Relaxed structures: P-3m1 La2O3(0001) on F-43m CdTe(100)

10 cells of La2O3(0001) on 6 of CdTe(100), with [1-100] along [001]; the film is strained by −0.2% and −4.0% in the plane and +2.8% along its normal. The learned potential PET-MAD placed the film on the substrate, for up to three pairs of terminations. DFT then relaxed up to 6 Å on each side of the interface, with the rest of the substrate held and the rest of the film rigid, and the same atoms of each slab alone.

The interface (42 Cd, 60 La, 90 O and 42 Te atoms), relaxed in r2SCAN+rVV10:
234
Lattice="4.6152 4.6152 0 -13.8457 13.8457 0 0 0 53.76" pbc="T T F"
Cd 2.305 2.304 7.117
Cd -2.311 6.919 7.117
Te 0.319 6.923 7.148
Cd -6.926 11.534 7.117
Te -4.296 11.539 7.148
Te -8.912 16.154 7.148
Te -0.323 2.311 7.152
Te -4.938 6.926 7.152
Te -9.553 11.541 7.152
Cd 0 0.001 8.829
Cd -4.615 4.616 8.829
Cd 0 4.618 8.832
Cd -9.23 9.232 8.829
Cd -4.615 9.233 8.832
Cd -9.23 13.849 8.832
Te -2.309 4.63 10.479
Te 2.308 4.602 10.479
Te -6.925 9.245 10.479
Te -2.307 9.217 10.479
Te -6.922 13.833 10.479
Te -11.54 13.861 10.479
Cd -2.308 2.308 12.104
Cd 2.308 2.308 12.104
Cd -6.923 6.923 12.104
Cd -2.308 6.923 12.104
Cd -11.538 11.538 12.104
Cd -6.923 11.538 12.104
Te 0 2.308 13.736
Te -4.615 6.923 13.736
Te 0 6.923 13.736
Te -9.23 11.538 13.736
Te -4.615 11.538 13.736
Te -9.23 16.153 13.736
Cd 0 0 15.367
Cd -4.615 4.615 15.367
Cd 0 4.615 15.367
Cd -9.23 9.23 15.367
Cd -4.615 9.23 15.367
Cd -9.23 13.846 15.367
Te -2.308 4.615 16.999
Te 2.308 4.615 16.999
Te -6.923 9.23 16.999
Te -2.308 9.23 16.999
Te -11.538 13.846 16.999
Te -6.923 13.846 16.999
Cd -2.308 2.308 18.631
Cd 2.308 2.308 18.631
Cd -6.923 6.923 18.631
Cd -2.308 6.923 18.631
Cd -11.538 11.538 18.631
Cd -6.923 11.538 18.631
Te 0 2.308 20.263
Te -4.615 6.923 20.263
Te 0 6.923 20.263
Te -9.23 11.538 20.263
Te -4.615 11.538 20.263
Te -9.23 16.153 20.263
Cd 0 0 21.894
Cd -4.615 4.615 21.894
Cd 0 4.615 21.894
Cd -9.23 9.23 21.894
Cd -4.615 9.23 21.894
Cd -9.23 13.846 21.894
Te -2.288 4.588 23.492
Te 2.289 4.623 23.507
Te -6.907 9.224 23.512
Te -2.333 9.258 23.488
Te -11.529 13.845 23.523
Te -6.923 13.818 23.53
Cd 2.27 2.322 25.145
Cd -2.315 6.923 25.053
Cd -11.505 11.524 25.146
Cd -6.94 6.945 25.157
Cd 2.296 6.902 25.15
Cd -6.831 11.505 25.177
Te -4.614 6.458 26.714
Te -0.041 7.375 26.721
Te -9.254 16.493 26.747
Te -0.022 2.148 26.824
Te -9.169 11.219 26.782
Te -4.564 11.686 26.902
Cd -4.19 9.034 27.339
Cd -9.182 13.861 27.284
Cd -0.367 4.778 27.35
O -0.828 5.377 29.521
O -3.528 8.49 29.483
O -9.11 13.87 29.557
O -1.815 1.873 29.814
O 1.982 2.824 29.83
O -7.2 7.452 29.781
O -10.119 10.16 29.887
O -6.36 11.098 29.931
O -12.767 13.003 29.867
O -4.521 4.643 29.987
La -1.436 7.625 30.212
La 0.358 1.274 30.286
La -5.105 6.83 30.327
La -7.957 9.541 30.297
La -9.738 16.026 30.342
La -10.678 12.308 30.436
La -2.401 3.953 30.503
La 1.319 4.907 30.507
La -4.18 10.54 30.47
La -7.019 13.218 30.474
O -2.846 6.334 31.842
O -0.224 3.45 31.938
O 0.641 7.013 31.874
O -5.568 8.901 31.943
O -8.562 11.827 31.942
O -7.625 15.416 31.928
O 3.51 4.39 31.963
O -2.084 9.949 31.961
O -4.727 12.672 31.951
O -11.136 14.513 31.968
La -4.501 4.71 33.427
La -12.758 13.014 33.442
La -1.661 1.908 33.477
La 2.036 2.842 33.461
La -0.771 5.64 33.48
La -7.195 7.476 33.451
La -3.517 8.406 33.455
La -9.975 10.243 33.462
La -6.274 11.167 33.468
La -9.081 13.945 33.482
O -2.372 4.051 34.087
O -7.845 9.615 34.144
O -6.921 13.281 34.142
O 0.455 1.292 34.161
O 1.364 4.972 34.151
O -5.075 6.807 34.16
O -1.382 7.767 34.182
O -4.169 10.538 34.168
O -10.651 12.351 34.163
O -9.704 16.085 34.185
O -1.666 1.948 35.947
O 2.027 2.871 35.947
O -4.435 4.717 35.947
O -0.743 5.64 35.947
O -7.204 7.486 35.947
O -3.512 8.409 35.947
O -9.973 10.255 35.947
O -6.281 11.178 35.947
O -12.742 13.024 35.947
O -9.05 13.947 35.947
La 0.457 1.302 36.638
La -2.312 4.071 36.638
La 1.38 4.994 36.638
La -5.081 6.84 36.638
La -1.389 7.763 36.638
La -7.85 9.609 36.638
La -4.158 10.532 36.638
La -10.619 12.378 36.638
La -6.927 13.301 36.638
La -9.696 16.07 36.638
O -0.137 3.472 38.18
O 3.555 4.395 38.18
O -2.907 6.242 38.18
O 0.786 7.165 38.18
O -5.676 9.011 38.18
O -1.983 9.934 38.18
O -8.445 11.78 38.18
O -4.753 12.703 38.18
O -11.214 14.549 38.18
O -7.522 15.472 38.18
La -1.655 1.958 39.722
La 2.037 2.881 39.722
La -4.424 4.727 39.722
La -0.732 5.65 39.722
La -7.193 7.496 39.722
La -3.501 8.419 39.722
La -9.963 10.265 39.722
La -6.27 11.188 39.722
La -12.732 13.035 39.722
La -9.04 13.958 39.722
O 0.467 1.311 40.413
O -2.302 4.08 40.413
O 1.39 5.003 40.413
O -5.071 6.849 40.413
O -1.379 7.772 40.413
O -7.841 9.618 40.413
O -4.148 10.541 40.413
O -10.61 12.387 40.413
O -6.917 13.31 40.413
O -9.687 16.079 40.413
O -1.645 1.967 42.179
O 2.047 2.89 42.179
O -4.414 4.736 42.179
O -0.722 5.659 42.179
O -7.183 7.505 42.179
O -3.491 8.428 42.179
O -9.952 10.274 42.179
O -6.26 11.197 42.179
O -12.721 13.043 42.179
O -9.029 13.966 42.179
La 0.476 1.321 42.885
La -2.293 4.09 42.885
La 1.399 5.014 42.885
La -5.063 6.86 42.885
La -1.37 7.783 42.885
La -7.832 9.629 42.885
La -4.139 10.552 42.885
La -10.601 12.398 42.885
La -6.909 13.321 42.885
La -9.678 16.09 42.885
O -0.1 3.511 44.423
O 3.593 4.434 44.423
O -2.869 6.28 44.423
O 0.823 7.204 44.423
O -5.638 9.05 44.423
O -1.946 9.973 44.423
O -8.407 11.819 44.423
O -4.715 12.742 44.423
O -11.176 14.588 44.423
O -7.484 15.511 44.423
La -1.587 2.029 45.994
La 2.105 2.952 45.994
La -4.356 4.798 45.994
La -0.664 5.721 45.994
La -7.125 7.567 45.994
La -3.433 8.491 45.994
La -9.894 10.337 45.994
La -6.202 11.26 45.994
La -12.664 13.106 45.994
La -8.971 14.029 45.994
O 0.542 1.387 46.672
O -2.227 4.156 46.672
O 1.465 5.079 46.672
O -4.996 6.925 46.672
O -1.304 7.848 46.672
O -7.765 9.694 46.672
O -4.073 10.617 46.672
O -10.535 12.463 46.672
O -6.842 13.386 46.672
O -9.612 16.155 46.672

The strained slab of P-3m1 La2O3(0001) alone (60 La and 90 O atoms), relaxed in r2SCAN+rVV10:
150
Lattice="4.6152 4.6152 0 -13.8457 13.8457 0 0 0 30.24" pbc="T T F"
O -1.727 1.882 6.649
O -7.266 7.42 6.65
O -3.574 8.343 6.649
O -9.112 13.881 6.649
O 1.965 2.806 6.654
O -4.496 4.651 6.655
O -0.804 5.575 6.652
O -10.034 10.19 6.652
O -6.342 11.113 6.654
O -12.804 12.958 6.654
La 0.397 1.238 7.314
La -2.37 4.006 7.315
La 1.321 4.932 7.316
La -5.142 6.777 7.315
La -1.45 7.7 7.314
La -7.909 9.545 7.314
La -4.216 10.467 7.315
La -10.678 12.314 7.316
La -6.987 13.239 7.315
La -9.756 16.006 7.315
O -0.166 3.445 8.868
O 3.528 4.371 8.87
O -2.932 6.217 8.87
O 0.763 7.135 8.869
O -5.703 8.981 8.867
O -2.013 9.905 8.866
O -8.472 11.754 8.869
O -4.777 12.677 8.871
O -11.239 14.522 8.869
O -7.548 15.441 8.867
La -1.669 1.939 10.404
La 2.023 2.863 10.404
La -4.437 4.709 10.404
La -0.746 5.632 10.404
La -7.209 7.478 10.404
La -3.515 8.4 10.405
La -9.976 10.246 10.404
La -6.285 11.171 10.404
La -12.746 13.017 10.404
La -9.054 13.939 10.405
O 0.456 1.295 11.1
O -2.314 4.064 11.1
O 1.378 4.987 11.1
O -5.084 6.832 11.099
O -1.39 7.757 11.1
O -7.852 9.603 11.1
O -4.161 10.525 11.099
O -10.622 12.371 11.099
O -6.929 13.294 11.1
O -9.698 16.064 11.1
O -1.657 1.951 12.889
O 2.035 2.874 12.889
O -4.426 4.72 12.889
O -0.734 5.644 12.889
O -7.195 7.49 12.889
O -3.503 8.413 12.889
O -9.964 10.259 12.889
O -6.272 11.182 12.889
O -12.734 13.028 12.889
O -9.041 13.951 12.889
La 0.466 1.305 13.58
La -2.303 4.074 13.58
La 1.389 4.997 13.58
La -5.072 6.844 13.58
La -1.38 7.767 13.58
La -7.842 9.613 13.58
La -4.149 10.536 13.58
La -10.611 12.382 13.58
La -6.919 13.305 13.58
La -9.688 16.074 13.58
O -0.129 3.476 15.122
O 3.563 4.399 15.122
O -2.898 6.245 15.122
O 0.794 7.168 15.122
O -5.667 9.014 15.122
O -1.975 9.937 15.122
O -8.436 11.784 15.122
O -4.744 12.706 15.122
O -11.205 14.553 15.122
O -7.513 15.476 15.122
La -1.647 1.962 16.664
La 2.046 2.885 16.664
La -4.416 4.731 16.664
La -0.724 5.654 16.664
La -7.185 7.5 16.664
La -3.493 8.423 16.664
La -9.954 10.269 16.664
La -6.262 11.192 16.664
La -12.723 13.038 16.664
La -9.031 13.961 16.664
O 0.475 1.314 17.354
O -2.294 4.083 17.354
O 1.398 5.007 17.354
O -5.063 6.853 17.354
O -1.371 7.776 17.354
O -7.832 9.622 17.354
O -4.14 10.545 17.354
O -10.601 12.391 17.354
O -6.909 13.314 17.354
O -9.678 16.083 17.354
O -1.636 1.97 19.121
O 2.056 2.893 19.121
O -4.406 4.74 19.121
O -0.714 5.663 19.121
O -7.175 7.509 19.121
O -3.483 8.432 19.121
O -9.944 10.278 19.121
O -6.252 11.201 19.121
O -12.713 13.047 19.121
O -9.021 13.97 19.121
La 0.484 1.325 19.827
La -2.285 4.094 19.827
La 1.407 5.017 19.827
La -5.054 6.863 19.827
La -1.362 7.786 19.827
La -7.823 9.632 19.827
La -4.131 10.556 19.827
La -10.592 12.402 19.827
La -6.9 13.325 19.827
La -9.669 16.094 19.827
O -0.091 3.515 21.365
O 3.601 4.438 21.365
O -2.86 6.284 21.365
O 0.832 7.207 21.365
O -5.629 9.053 21.365
O -1.937 9.976 21.365
O -8.399 11.822 21.365
O -4.706 12.745 21.365
O -11.168 14.592 21.365
O -7.476 15.515 21.365
La -1.578 2.033 22.936
La 2.114 2.956 22.936
La -4.348 4.802 22.936
La -0.655 5.725 22.936
La -7.117 7.571 22.936
La -3.425 8.494 22.936
La -9.886 10.34 22.936
La -6.194 11.263 22.936
La -12.655 13.109 22.936
La -8.963 14.032 22.936
O 0.55 1.39 23.614
O -2.219 4.159 23.614
O 1.474 5.082 23.614
O -4.988 6.928 23.614
O -1.296 7.851 23.614
O -7.757 9.698 23.614
O -4.065 10.621 23.614
O -10.526 12.467 23.614
O -6.834 13.39 23.614
O -9.603 16.159 23.614

The interface (42 Cd, 60 La, 90 O and 42 Te atoms), relaxed in r2SCAN+rVV10:
234
Lattice="4.6152 4.6152 0 -13.8457 13.8457 0 0 0 56" pbc="T T F"
Te -0.024 2.299 6.707
Te -4.64 6.915 6.707
Te -9.255 11.53 6.707
Cd 0.002 0.595 8.777
Cd 0.013 4.02 8.768
Cd -4.614 5.21 8.777
Cd -4.602 8.635 8.768
Cd -9.229 9.825 8.777
Cd -9.217 13.25 8.768
Te -2.304 4.622 10.291
Te 2.309 4.622 10.303
Te -6.919 9.237 10.291
Te -2.306 9.238 10.303
Te -11.534 13.852 10.291
Te -6.921 13.853 10.303
Cd -2.283 6.926 11.947
Cd 2.286 6.935 11.948
Cd -6.898 11.541 11.947
Cd -2.329 11.551 11.948
Cd -11.514 16.157 11.947
Cd -6.944 16.166 11.948
Te 0 2.308 13.569
Te -4.615 6.923 13.569
Te 0 6.923 13.569
Te -9.23 11.538 13.569
Te -4.615 11.538 13.569
Te -9.23 16.153 13.569
Cd 0 0 15.201
Cd -4.615 4.615 15.201
Cd 0 4.615 15.201
Cd -9.23 9.23 15.201
Cd -4.615 9.23 15.201
Cd -9.23 13.846 15.201
Te -2.308 4.615 16.832
Te 2.308 4.615 16.832
Te -6.923 9.23 16.832
Te -2.308 9.23 16.832
Te -11.538 13.846 16.832
Te -6.923 13.846 16.832
Cd -2.308 2.308 18.464
Cd 2.308 2.308 18.464
Cd -6.923 6.923 18.464
Cd -2.308 6.923 18.464
Cd -11.538 11.538 18.464
Cd -6.923 11.538 18.464
Te 0 2.308 20.096
Te -4.615 6.923 20.096
Te 0 6.923 20.096
Te -9.23 11.538 20.096
Te -4.615 11.538 20.096
Te -9.23 16.153 20.096
Cd 0 0 21.728
Cd -4.615 4.615 21.728
Cd 0 4.615 21.728
Cd -9.23 9.23 21.728
Cd -4.615 9.23 21.728
Cd -9.23 13.846 21.728
Te -2.308 4.615 23.359
Te 2.308 4.615 23.359
Te -6.923 9.23 23.359
Te -2.308 9.23 23.359
Te -11.538 13.846 23.359
Te -6.923 13.846 23.359
Cd 2.281 2.331 24.971
Cd -2.297 6.943 24.973
Cd 2.262 6.91 24.963
Cd -2.347 11.517 24.982
Cd -6.931 11.55 24.976
Cd -6.923 16.128 24.984
Te -4.623 6.937 26.546
Te -0.042 2.318 26.596
Te -0.003 6.91 26.633
Te -9.229 11.534 26.649
Te -4.649 11.576 26.636
Te -9.254 16.136 26.598
Cd -4.043 4.633 28.078
Cd -0.701 4.574 28.118
Cd -5.128 9.25 28.115
Cd -13.276 13.846 28.083
Cd -9.872 13.855 28.131
Cd -8.572 9.276 28.19
Te -6.812 8.704 30.132
Te -2.382 5.03 30.16
Te -11.602 13.847 30.177
O 0.421 2.638 32.664
O 1.335 6.291 32.7
O -5.089 8.172 32.712
O -1.419 9.092 32.668
O -4.204 11.865 32.724
O -6.957 14.619 32.679
O -9.727 17.399 32.696
O -7.906 10.979 32.768
O -10.615 13.714 32.929
O -2.343 5.423 33.066
La -5.771 10.306 33.34
La -0.171 4.718 33.437
La 3.484 5.691 33.372
La -3.002 7.59 33.445
La 0.674 8.401 33.367
La -2.054 11.216 33.364
La -4.834 14 33.389
La -11.313 15.872 33.373
La -7.613 16.726 33.372
La -8.481 13.07 33.478
O -1.655 3.152 34.948
O 1.964 4.162 34.897
O -7.241 8.811 34.927
O -3.534 9.719 34.913
O -6.322 12.519 34.937
O -12.843 14.387 34.945
O -4.595 6.096 34.966
O -0.705 7.058 34.984
O -10.018 11.512 34.966
O -9.026 15.324 34.968
La -2.286 5.471 36.443
La 0.466 2.665 36.48
La 1.406 6.395 36.48
La -5.076 8.219 36.47
La -1.354 9.164 36.48
La -7.83 10.985 36.476
La -4.139 11.917 36.468
La -10.6 13.771 36.457
La -6.897 14.702 36.487
La -9.667 17.455 36.472
O -0.18 4.817 37.142
O -2.935 7.573 37.148
O -8.484 13.118 37.15
O -1.098 1.104 37.195
O -3.829 3.916 37.173
O -6.645 6.668 37.191
O -9.388 9.419 37.183
O -5.704 10.355 37.167
O -12.155 12.219 37.18
O -11.236 15.882 37.163
O 0.491 2.702 38.959
O -2.278 5.471 38.959
O 1.414 6.394 38.959
O -5.048 8.241 38.959
O -1.355 9.164 38.959
O -7.817 11.01 38.959
O -4.124 11.933 38.959
O -10.586 13.779 38.959
O -6.894 14.702 38.959
O -9.663 17.471 38.959
La -1.079 1.133 39.649
La -3.848 3.902 39.649
La -0.155 4.825 39.649
La -6.617 6.672 39.649
La -2.925 7.595 39.649
La -9.386 9.441 39.649
La -5.694 10.364 39.649
La -12.155 12.21 39.649
La -8.463 13.133 39.649
La -11.232 15.902 39.649
O -1.673 3.304 41.191
O 2.019 4.227 41.191
O -4.442 6.073 41.191
O -0.75 6.996 41.191
O -7.212 8.842 41.191
O -3.519 9.765 41.191
O -9.981 11.611 41.191
O -6.288 12.534 41.191
O -12.75 14.381 41.191
O -9.058 15.304 41.191
La 0.501 2.713 42.733
La -2.268 5.482 42.733
La 1.424 6.405 42.733
La -5.037 8.251 42.733
La -1.345 9.174 42.733
La -7.806 11.02 42.733
La -4.114 11.943 42.733
La -10.575 13.789 42.733
La -6.883 14.712 42.733
La -9.652 17.481 42.733
O -1.069 1.142 43.424
O -3.838 3.912 43.424
O -0.146 4.835 43.424
O -6.607 6.681 43.424
O -2.915 7.604 43.424
O -9.376 9.45 43.424
O -5.684 10.373 43.424
O -12.146 12.219 43.424
O -8.453 13.142 43.424
O -11.223 15.911 43.424
O 0.511 2.721 45.191
O -2.258 5.491 45.191
O 1.434 6.414 45.191
O -5.027 8.26 45.191
O -1.335 9.183 45.191
O -7.796 11.029 45.191
O -4.104 11.952 45.191
O -10.565 13.798 45.191
O -6.873 14.721 45.191
O -9.642 17.49 45.191
La -1.06 1.153 45.897
La -3.829 3.922 45.897
La -0.137 4.845 45.897
La -6.598 6.691 45.897
La -2.906 7.614 45.897
La -9.368 9.46 45.897
La -5.675 10.383 45.897
La -12.137 12.229 45.897
La -8.444 13.153 45.897
La -11.214 15.922 45.897
O -1.635 3.343 47.435
O 2.057 4.266 47.435
O -4.405 6.112 47.435
O -0.712 7.035 47.435
O -7.174 8.881 47.435
O -3.482 9.804 47.435
O -9.943 11.65 47.435
O -6.251 12.573 47.435
O -12.712 14.419 47.435
O -9.02 15.343 47.435
La 0.569 2.784 49.005
La -2.2 5.553 49.005
La 1.492 6.476 49.005
La -4.969 8.322 49.005
La -1.277 9.245 49.005
La -7.738 11.091 49.005
La -4.046 12.014 49.005
La -10.507 13.86 49.005
La -6.815 14.783 49.005
La -9.584 17.552 49.005
O -0.994 1.218 49.683
O -3.763 3.987 49.683
O -0.071 4.91 49.683
O -6.532 6.756 49.683
O -2.84 7.679 49.683
O -9.301 9.526 49.683
O -5.609 10.449 49.683
O -12.07 12.295 49.683
O -8.378 13.218 49.683
O -11.147 15.987 49.683
